Relaxed structures: F-43m ZnSe(110) on Fd-3m MgAl2O4(110)

2 cells of ZnSe(110) on 1 of MgAl2O4(110), with [001] along [1-10]; the film is strained by +1.0% and +1.0% in the plane and −0.6% along its normal. The learned potential PET-MAD placed the film on the substrate, for up to three pairs of terminations. DFT then relaxed up to 6 Å on each side of the interface, with the rest of the substrate held and the rest of the film rigid, and the same atoms of each slab alone.

The interface (28 Al, 14 Mg, 56 O, 20 Se and 20 Zn atoms), relaxed in r2SCAN+rVV10:
138
Lattice="5.7005 0 0 0 8.0617 0 0 0 53.76" pbc="T T F"
O 3.697 4.549 7.177
O 2.929 1.198 7.382
Al 3.006 3.001 7.51
O 1.476 2.97 8.44
Mg 5.477 4.125 8.428
Mg 2.95 5.984 8.376
O 1.402 7.169 8.585
Al 1.571 0.89 8.656
O 4.378 7.204 8.693
Al 4.166 0.88 8.798
O 4.21 2.736 8.841
O 0.067 0.906 9.716
Al 0.059 6.991 9.869
O 2.78 1.151 9.999
Al 2.868 3.035 10.144
O 2.862 4.902 10.124
O 0.004 5.119 10.097
Mg 0.008 1.99 11.38
O 1.563 3.14 11.438
Al 1.419 5.048 11.404
Al 4.286 5.063 11.418
O 1.259 6.923 11.409
O 4.456 6.942 11.429
O 4.139 3.13 11.49
Mg 2.849 7.974 11.484
O 2.85 4.93 12.692
O 0 5.147 12.692
Al 2.85 3.023 12.845
Al 0 7.054 12.845
O 0 0.899 12.998
O 2.85 1.116 12.998
Al 1.425 1.008 14.27
Al 4.275 1.008 14.27
O 1.578 2.915 14.27
O 4.122 2.915 14.27
Mg 0 4.031 14.27
Mg 2.85 6.046 14.27
O 1.272 7.162 14.27
O 4.429 7.162 14.27
O 0 0.899 15.542
O 2.85 1.116 15.542
Al 2.85 3.023 15.695
Al 0 7.054 15.695
O 2.85 4.93 15.849
O 0 5.147 15.849
Mg 2.85 0 17.121
Mg 0 2.015 17.121
O 1.578 3.131 17.121
O 4.122 3.131 17.121
Al 1.425 5.039 17.121
Al 4.275 5.039 17.121
O 1.272 6.946 17.121
O 4.429 6.946 17.121
O 2.85 4.93 18.392
O 0 5.147 18.392
Al 2.85 3.023 18.546
Al 0 7.054 18.546
O 0 0.899 18.699
O 2.85 1.116 18.699
Al 1.425 1.008 19.971
Al 4.275 1.008 19.971
O 1.578 2.915 19.971
O 4.122 2.915 19.971
Mg 0 4.031 19.971
Mg 2.85 6.046 19.971
O 1.272 7.162 19.971
O 4.429 7.162 19.971
O 0 0.899 21.243
O 2.85 1.116 21.243
Al 2.85 3.023 21.396
Al 0 7.054 21.396
O 2.85 4.93 21.549
O 0 5.147 21.549
Mg 5.699 2.019 22.827
O 1.566 3.145 22.796
O 4.128 3.145 22.785
Al 1.419 5.055 22.831
Al 4.279 5.053 22.834
O 1.248 6.934 22.822
O 4.452 6.932 22.811
Mg 2.85 7.979 22.768
Al 2.849 3.058 24.149
O 2.841 4.929 24.113
O 2.841 1.164 24.246
O 0.003 5.109 24.169
Al 5.696 7 24.355
O 0.005 0.964 24.489
Al 1.537 0.925 25.51
Al 4.17 0.927 25.465
O 4.164 2.879 25.533
O 4.305 7.229 25.514
O 1.563 2.825 25.622
O 1.338 7.24 25.575
Mg 0.042 4.004 25.817
Mg 2.814 6.054 25.8
Al 2.924 3.02 26.843
O 2.898 1.169 26.905
O 2.689 4.696 27.208
Se 5.128 2.98 28.516
Se 5.233 6.95 28.521
Zn 3.798 0.773 28.745
Zn 3.708 5.127 28.834
Se 2.194 0.957 30.564
Zn 0.789 2.983 30.599
Zn 0.732 7.006 30.596
Se 2.17 4.999 30.68
Zn 3.608 0.963 32.578
Se 5.04 2.966 32.572
Zn 3.646 4.992 32.618
Se 5.028 7.02 32.6
Se 2.183 0.962 34.571
Zn 0.772 2.978 34.572
Se 2.183 4.993 34.571
Zn 0.772 7.009 34.572
Zn 3.622 0.962 36.555
Se 5.033 2.978 36.555
Zn 3.622 4.993 36.555
Se 5.033 7.009 36.555
Se 2.183 0.962 38.538
Zn 0.772 2.978 38.539
Se 2.183 4.993 38.538
Zn 0.772 7.009 38.539
Zn 3.622 0.962 40.522
Se 5.033 2.978 40.522
Zn 3.622 4.993 40.522
Se 5.033 7.009 40.522
Se 2.198 0.968 42.518
Zn 0.781 2.984 42.48
Se 2.198 4.999 42.518
Zn 0.781 7.015 42.48
Se 5.028 2.987 44.468
Se 5.028 7.018 44.468
Zn 3.613 0.972 44.558
Zn 3.613 5.003 44.558
Zn 1.184 2.988 45.982
Zn 1.184 7.019 45.982
Se 2.298 0.972 46.603
Se 2.298 5.003 46.603

The strained slab of F-43m ZnSe(110) alone (20 Se and 20 Zn atoms), relaxed in r2SCAN+rVV10:
40
Lattice="5.7005 0 0 0 8.0617 0 0 0 32" pbc="T T F"
Se 5.137 2.987 6.943
Se 5.137 7.018 6.943
Zn 4.023 0.972 7.565
Zn 4.023 5.003 7.564
Zn 0.751 2.987 8.989
Zn 0.751 7.018 8.989
Se 2.166 0.971 9.079
Se 2.166 5.002 9.079
Se 5.037 2.982 11.029
Se 5.037 7.013 11.029
Zn 3.62 0.968 11.065
Zn 3.62 4.999 11.065
Se 2.171 0.962 13.025
Zn 0.76 2.977 13.025
Se 2.171 4.992 13.025
Zn 0.76 7.008 13.025
Zn 3.61 0.962 15.009
Se 5.021 2.977 15.008
Zn 3.61 4.993 15.009
Se 5.021 7.008 15.008
Se 2.171 0.962 16.992
Zn 0.76 2.977 16.992
Se 2.171 4.992 16.992
Zn 0.76 7.008 16.992
Zn 3.61 0.962 18.976
Se 5.021 2.977 18.975
Zn 3.61 4.993 18.976
Se 5.021 7.008 18.975
Zn 0.769 2.983 20.934
Zn 0.769 7.014 20.934
Se 2.186 0.967 20.971
Se 2.186 4.998 20.971
Se 5.016 2.986 22.922
Se 5.016 7.017 22.922
Zn 3.601 0.972 23.011
Zn 3.601 5.003 23.011
Zn 1.172 2.987 24.436
Zn 1.172 7.018 24.436
Se 2.286 0.972 25.057
Se 2.286 5.003 25.057
